Relaxed surfaces of NbCsN2 (I-42d)

Miller indices refer to the conventional cell with roughly a = 6.1 Å, c = 9.0 Å. A slab's termination, or an adsorbate's site, needn't be the most stable one. Unless it was free, the lattice is the bulk crystal's, which may come from another functional.

A (101) slab (6 Cs, 12 N and 6 Nb atoms), relaxed in r2SCAN with the first 8 atoms held:
24
Lattice="6.2043 0 0 -3.1021 5.392 0 0 0 30.3353" pbc="T T F"
Nb 3.102 1.823 13.265
N 1.551 2.921 13.62
N 2.761 0.028 13.899
N 4.653 2.528 14.178
Nb 0 3.626 14.533
Cs 0 0.038 15.802
N 0.341 3.636 16.436
Cs 3.102 1.842 17.071
Nb 0.134 0.05 8.232
N 4.81 0.981 8.713
N 1.593 0.904 9.008
N 3.127 3.734 8.961
Nb 3.235 1.853 9.465
Cs 0.102 3.653 10.39
N 3.439 1.783 11.307
Cs 0.032 0.048 12.04
Nb -0.023 3.575 18.392
N -1.471 4.75 18.818
N -0.487 1.79 18.935
N 1.534 4.125 19.378
Nb 3.052 5.389 19.677
Cs 3.02 1.606 20.748
N 0.241 0.215 21.464
Cs -0.093 3.351 21.976

A (100) slab (8 Cs, 16 N and 8 Nb atoms), relaxed in r2SCAN with the first 14 atoms held:
32
Lattice="6.2043 0 0 0 8.8206 0 0 0 28.7886" pbc="T T F"
N 4.653 1.103 12.502
Nb 0 0 12.843
Nb 3.102 2.205 12.843
Cs 0 4.41 12.843
Cs 3.102 6.615 12.843
N 1.551 1.103 13.185
N 3.444 3.308 14.394
N 5.863 7.718 14.394
N 1.551 5.513 15.604
Cs 3.102 0 15.945
Cs 0 2.205 15.945
Nb 3.102 4.41 15.945
Nb 0 6.615 15.945
N 4.653 5.513 16.287
Cs 3.004 7.723 7.863
N 6.008 7.885 8.442
N 1.501 5.389 9.323
Nb 3.018 4.418 9.717
Nb 6.158 6.656 9.734
Cs 6.192 1.714 9.809
N 4.418 5.605 9.888
N 2.771 3.364 11.281
N 0.326 7.643 11.37
N 2.777 3.233 17.418
N 0.331 7.774 17.507
N 4.889 1.195 18.901
Cs 3.114 6.124 18.98
Nb 0.084 0.008 19.072
Nb 3.148 2.246 19.054
N 1.601 0.979 19.466
N 3.299 3.475 20.346
Cs 0.098 3.313 20.925

A (101) slab (12 Cs, 24 N and 12 Nb atoms), relaxed in r2SCAN with the first 22 atoms held:
48
Lattice="6.2207 0 0 -0.0329 10.7556 0 0 0 31.604" pbc="T T F"
Cs 3.127 5.359 12.63
Cs 0 10.737 12.63
N 6.075 3.269 13.265
N 2.948 8.647 13.265
Cs 3.143 1.771 13.899
Cs 0.016 7.148 13.899
Nb 0.033 3.56 15.168
Nb 3.127 8.938 15.168
N 1.758 4.357 15.523
N 4.852 9.735 15.523
N 4.869 4.751 15.802
N 1.742 10.128 15.802
N 6.092 1.864 16.081
N 2.965 7.242 16.081
Nb 3.143 5.349 16.436
Nb 0.016 10.727 16.436
Cs 3.16 1.761 17.705
Cs 0.033 7.139 17.705
N 2.981 5.049 18.339
N 6.075 10.427 18.339
Cs 0.049 3.551 18.974
Cs 3.143 8.928 18.974
Cs 0.045 0.79 8.275
N 3.024 1.679 8.367
Cs 3.127 4.703 8.729
Nb 3.132 1.597 10.148
Nb -0.011 7.057 10.161
N 4.977 2.229 10.604
N 1.744 7.472 10.643
N 5.807 5.304 10.658
N 2.711 10.509 10.846
N 1.778 2.903 10.85
N 4.961 8.239 10.893
Nb 0.015 3.429 11.327
Nb 3.093 8.767 11.362
Nb 3.026 5.387 20.222
Nb 6.175 10.728 20.263
N 1.605 6.731 20.632
N 1.704 0.641 20.715
N 4.905 1.275 20.705
N 4.822 6.128 20.653
N 2.685 3.786 21.106
N 5.826 8.97 21.238
Nb 3.135 1.846 21.444
Nb 6.186 7.144 21.414
Cs 2.913 9.403 22.856
N 3.184 1.532 23.201
Cs 0.073 2.431 23.305

A (112) slab (8 Cs, 16 N and 8 Nb atoms), relaxed in r2SCAN with the first 14 atoms held:
32
Lattice="6.2207 0 0 0 8.7742 0 0 0 28.8213" pbc="T T F"
N 1.725 0.855 12.513
N 4.836 1.338 12.513
Nb 0 0 12.684
Nb 3.11 2.194 12.684
Cs 0 4.387 12.684
Cs 3.11 6.581 12.684
N 2.948 3.049 14.411
N 6.059 7.919 14.411
N 4.852 5.242 15.623
N 1.742 5.725 15.623
Cs 3.127 0 15.795
Cs 0.016 2.194 15.795
Nb 3.127 4.387 15.795
Nb 0.016 6.581 15.795
Cs 2.945 7.639 7.66
N 6.064 7.919 8.353
N 1.452 5.398 9.311
N 4.385 5.475 9.35
Nb 2.943 4.353 9.54
Nb 6.054 6.605 9.571
Cs 6.19 1.758 9.69
N 2.913 3.517 11.25
N 6.059 7.414 11.343
N 2.948 3.416 17.426
N 6.117 7.51 17.534
N 4.936 1.289 18.901
Cs 3.06 6.108 18.871
Nb 3.15 2.246 18.959
Nb 0.022 8.769 18.965
N 1.651 0.85 19.056
N 3.144 3.346 20.371
Cs 0.043 3.302 20.862

A (301) slab (24 Cs, 48 N and 24 Nb atoms), relaxed in r2SCAN with the first 34 atoms held:
96
Lattice="12.4086 0 0 -3.1021 13.5898 0 0 0 28.4609" pbc="T T F"
N 2.761 12.162 12.217
N 8.965 12.162 12.217
Cs 3.102 6.441 12.469
Cs 9.306 6.441 12.469
N -1.551 9.739 12.891
N 4.653 9.739 12.891
Nb 0 8.588 12.972
Nb 6.204 8.588 12.972
N 3.444 2.866 13.224
N 9.648 2.866 13.224
Nb 3.102 10.735 13.475
Nb 9.306 10.735 13.475
N 1.551 9.583 13.556
N 7.755 9.583 13.556
Cs 0 12.882 13.979
Cs 6.204 12.882 13.979
N -0.341 7.16 14.23
N 5.863 7.16 14.23
Cs 0 1.439 14.482
Cs 6.204 1.439 14.482
N 1.551 4.737 14.905
N 7.755 4.737 14.905
Nb 3.102 3.586 14.986
Nb 9.306 3.586 14.986
N 3.444 11.454 15.237
N 9.648 11.454 15.237
Nb 0 5.733 15.489
Nb 6.204 5.733 15.489
N 4.653 4.581 15.57
N 10.857 4.581 15.57
Cs 3.102 7.88 15.992
Cs 9.306 7.88 15.992
N 2.761 2.158 16.244
N 8.965 2.158 16.244
Cs 6.486 2.333 8.47
Cs 0.026 2.379 8.485
N -0.06 8.88 8.671
N 1.274 5.943 8.795
Nb 2.932 5.21 8.932
Nb 9.184 5.227 8.923
N 7.324 5.768 8.981
Cs 0.126 12.419 9.102
N -2.866 12.917 9.296
N 3.325 12.879 9.309
N 10.34 6.558 9.401
N 4.29 6.499 9.457
Nb 6.086 7.103 9.506
Nb -0.129 7.308 9.476
Cs 9.626 9.825 9.828
Cs 6.326 12.208 9.832
Cs 2.73 9.719 9.907
N 2.857 3.791 10.125
N 9.317 3.787 10.082
N 4.805 1.383 10.835
N 11.006 1.315 10.905
Nb 0.112 0.006 10.972
Nb 6.262 0.021 10.957
N 6.513 7.699 11.177
N 7.959 1.045 11.306
N 0.341 7.662 11.326
N 1.801 0.98 11.362
Nb 3.214 2.235 11.4
Nb 9.448 2.23 11.403
Cs 0.052 4.376 11.889
Cs 6.288 4.214 11.996
Cs 0.082 10.1 16.458
Cs 6.254 9.957 16.585
N 6.531 6.656 17.139
Nb 3.238 12.071 17.067
Nb 9.404 12.095 17.055
N 1.742 13.237 17.145
N 7.961 13.321 17.115
N 0.313 6.622 17.282
Nb 3.188 0.703 17.493
Nb 9.366 0.727 17.507
N -1.437 12.999 17.573
N 4.786 12.976 17.632
N 3.054 10.47 18.319
N 9.154 10.561 18.39
Cs 0.121 2.141 18.604
Cs 3.448 4.482 18.633
Cs 8.913 4.596 18.56
Nb 6.066 7.028 18.988
Nb -0.131 7.192 18.959
N 10.474 7.778 19.003
N 4.115 7.749 19.079
N 3.324 1.392 19.163
N 9.541 1.455 19.155
Cs 6.32 1.85 19.377
N 1.094 8.521 19.522
Nb 2.953 9.083 19.532
Nb 9.146 9.094 19.533
N 7.455 8.43 19.629
N 6.163 5.468 19.812
Cs -0.012 11.926 19.978
Cs 6.481 11.998 19.994
